Relaxed surfaces of BaLaMgRuO6 (R3)

Miller indices refer to the conventional cell with roughly a = 5.7 Å, c = 13.7 Å. A slab's termination, or an adsorbate's site, needn't be the most stable one. Unless it was free, the lattice is the bulk crystal's, which may come from another functional.

A (01-12) slab (4 Ba, 4 La, 4 Mg, 24 O and 4 Ru atoms), relaxed in r2SCAN with the first 16 atoms held:
40
Lattice="5.6244 0 0 0 5.6523 0 0 0 30.0525" pbc="T T F"
O 4.279 1.637 11.887
Mg 5.533 0 12.123
Ru 2.723 2.826 12.124
O 1.275 4.111 12.248
O 3.922 4.37 12.387
La 2.704 0 14.114
O 2.727 2.472 14.065
Ba 5.527 2.826 14.121
O 5.524 0.173 14.179
O 1.438 4.463 15.874
O 4.233 4.195 15.991
Ru 5.507 0 16.111
Mg 2.693 2.826 16.11
O 4.059 1.285 16.235
O 1.082 1.544 16.374
O 5.511 5.298 18.052
O 1.271 4.263 8.093
Mg 2.743 2.802 8.175
O 4.246 4.22 8.151
O 1.225 1.38 8.339
O 4.249 1.361 8.349
Ru 5.56 5.58 8.28
La 5.568 2.779 9.925
O 5.566 5.349 10.127
Ba 2.75 5.638 10.102
O 2.666 2.957 10.198
O 1.493 1.32 12.071
Ba 2.681 5.638 18.045
La 5.431 2.817 18.058
O 2.831 2.959 18.18
O 1.381 1.359 19.954
O 4.214 1.568 20.021
Ru 2.691 2.829 20.11
Mg 5.461 5.626 20.103
O 1.206 4.083 20.152
O 3.913 4.343 20.371
La 2.43 0.1 21.752
O 2.628 2.552 22.084
Ba 5.46 2.825 22.07
O 0.276 0.059 22.231

A (02-21) slab (10 Ba, 10 La, 10 Mg, 60 O and 10 Ru atoms), relaxed in r2SCAN with the first 34 atoms held:
100
Lattice="9.7255 0 0 -3.285 10.8168 0 0 0 27.5212" pbc="T T F"
O 6.502 3.317 11.319
O 4.86 8.726 11.319
Mg 4.822 4.418 11.791
Mg 3.18 9.827 11.791
O 4.808 0.217 12.115
O 3.165 5.625 12.115
O 8.979 2.357 12.338
O 7.337 7.765 12.338
La 8.055 5.4 12.392
La 6.413 10.808 12.392
O 3.91 2.801 12.719
O 2.268 8.209 12.719
Ru 3.214 0.976 12.996
Ru 1.572 6.385 12.996
O 0.844 4.64 13.434
O -0.798 10.049 13.434
Ba 6.457 1.961 13.599
Ba 4.814 7.369 13.599
O 1.64 1.841 13.728
O 5.606 4.837 13.652
O -0.003 7.249 13.728
O 3.964 10.245 13.652
Mg -0.041 2.941 14.2
Mg -1.683 8.35 14.2
O 8.028 4.149 14.524
O 6.385 9.557 14.524
O 4.116 0.88 14.747
O 2.474 6.288 14.747
La 3.192 3.923 14.802
La 1.55 9.332 14.802
O 8.773 1.324 15.129
O 7.131 6.733 15.129
Ru 6.435 4.908 15.405
Ru 4.792 10.316 15.405
O 4.206 4.319 7.012
O 2.563 9.727 7.011
Ru 3.107 3.84 8.239
Ru 1.465 9.249 8.239
O 2.665 2.131 8.667
O 1.024 7.539 8.669
Ba 6.488 4.885 8.757
Ba 4.846 10.294 8.757
O 6.96 2.192 8.948
O 5.318 7.6 8.948
O 1.906 5.057 8.962
O 0.264 10.466 8.962
Mg 1.682 0.512 9.482
Mg 0.039 5.92 9.483
O -0.097 1.477 9.778
O 4.171 3.921 9.841
O -1.74 6.885 9.778
O 2.53 9.33 9.841
La 4.944 1.511 10.134
O -0.947 4.215 10.133
La 3.301 6.92 10.133
O -2.589 9.623 10.133
Ru 8.086 2.39 10.518
Ru 6.444 7.798 10.518
O 7.348 0.652 11.023
O 5.705 6.06 11.023
Ba 1.524 3.422 11.211
Ba -0.119 8.83 11.212
O 2.338 0.887 11.27
O 0.695 6.295 11.27
O 5.608 3.205 15.779
O 3.966 8.614 15.779
Ba 1.594 0.47 15.96
Ba -0.049 5.878 15.96
O 0.659 3.324 16.114
O -0.983 8.733 16.113
O 6.522 0.397 16.179
O 4.879 5.806 16.178
Mg 4.853 1.532 16.603
Mg 3.21 6.94 16.603
O 3.129 2.696 16.895
O 1.487 8.104 16.895
O 7.364 4.717 17.13
O 5.722 10.126 17.13
La 8.145 2.344 17.345
O 2.232 5.26 17.337
La 6.504 7.753 17.345
O 0.59 10.669 17.338
Ru 1.575 3.5 17.855
Ru -0.068 8.909 17.855
O 1.069 1.676 18.297
O -0.574 7.085 18.296
Ba 4.84 4.572 18.504
Ba 3.197 9.98 18.505
O 5.243 1.862 18.591
O 3.599 7.27 18.592
O 0.007 4.329 18.674
O -1.636 9.737 18.673
Mg 0.075 0.1 18.777
Mg -1.568 5.509 18.777
O 8.171 1.035 19.096
O 6.528 6.444 19.096
La 3.302 1.196 19.242
La 1.659 6.603 19.242
O 2.614 3.538 19.479
O 0.971 8.945 19.479
